Relaxed crystal structures

GaBO3 (P6322), relaxed in r2SCAN:
{"group": "P6_322", "cell": {"a": 4.541, "c": 4.883}, "sites": [["Ga", "2c", "1/3", "2/3", 0.25], ["B", "2a", 0, 0, 0], ["O", "6g", 0.303, 0, 0]]}
